Relaxed surfaces of ZnN2Mg2 (P63/mmc)

Miller indices refer to the conventional cell with roughly a = 3.5 Å, c = 13.0 Å. A slab's termination, or an adsorbate's site, needn't be the most stable one. Unless it was free, the lattice is the bulk crystal's, which may come from another functional.

A (0001) slab (4 Mg, 4 N and 2 Zn atoms), relaxed in RPBE:
10
Lattice="3.6751 0 0 -1.8376 3.1828 0 0 0 24.8353" pbc="T T F"
Mg 1.838 1.061 7.227
N 0 2.122 7.44
Zn 0 2.122 9.311
N 0 2.122 11.165
Mg 1.838 1.061 11.466
Mg 0 2.122 13.369
N 1.838 1.061 13.67
Zn 1.838 1.061 15.524
N 1.838 1.061 17.395
Mg 0 2.122 17.608

A (0001) slab with C added as an adsorbate (1 C, 12 Mg, 12 N and 6 Zn atoms), relaxed in RPBE with the first 21 atoms held:
31
Lattice="0 6.3655 0 -5.5127 3.1828 0 0 0 24.8353" pbc="T T F"
Mg -1.838 1.061 5.977
Mg -3.675 4.244 5.977
Mg 0 4.244 5.977
N -3.675 2.122 6.19
N 0 2.122 6.19
N -1.838 5.305 6.19
Zn -3.675 2.122 8.061
Zn 0 2.122 8.061
Zn -1.838 5.305 8.061
N -3.675 2.122 9.915
N 0 2.122 9.915
N -1.838 5.305 9.915
Mg -1.838 1.061 10.216
Mg -3.675 4.244 10.216
Mg 0 4.244 10.216
Mg -3.675 2.122 12.119
Mg 0 2.122 12.119
Mg -1.838 5.305 12.119
N -1.838 1.061 12.42
N -3.675 4.244 12.42
N 0 4.244 12.42
Zn -1.883 1.093 14.266
Zn -3.565 4.318 14.312
Zn -5.489 7.363 14.267
N -1.88 7.4 16.15
N -0.028 4.195 16.151
Mg -1.732 5.348 16.27
Mg -0.237 2.198 16.603
Mg -3.714 8.185 16.648
C -4.461 4.194 18.04
N -3.858 3.212 18.292

A (0001) slab (12 Mg, 12 N and 6 Zn atoms), relaxed in RPBE with the first 21 atoms held:
30
Lattice="0 6.3655 0 -5.5127 3.1828 0 0 0 24.8353" pbc="T T F"
Mg -1.838 1.061 5.977
Mg -3.675 4.244 5.977
Mg 0 4.244 5.977
N -3.675 2.122 6.19
N 0 2.122 6.19
N -1.838 5.305 6.19
Zn -3.675 2.122 8.061
Zn 0 2.122 8.061
Zn -1.838 5.305 8.061
N -3.675 2.122 9.915
N 0 2.122 9.915
N -1.838 5.305 9.915
Mg -1.838 1.061 10.216
Mg -3.675 4.244 10.216
Mg 0 4.244 10.216
Mg -3.675 2.122 12.119
Mg 0 2.122 12.119
Mg -1.838 5.305 12.119
N -1.838 1.061 12.42
N -3.675 4.244 12.42
N 0 4.244 12.42
Zn -3.675 4.243 14.275
Zn 0 4.243 14.275
Zn -1.838 7.426 14.275
N -3.675 4.241 16.146
N 0 4.241 16.145
N -1.838 7.424 16.146
Mg 0 2.119 16.359
Mg -1.837 5.301 16.359
Mg -3.675 8.484 16.359
